Relaxed crystal structures

Pd8N (Fm-3m), relaxed in r2SCAN:
{"group": "Fm-3m", "cell": {"a": 8}, "sites": [["N", "4a", 0, 0, 0], ["Pd", "24e", 0.2553, 0, 0], ["Pd", "8c", 0.25, 0.25, 0.25]]}
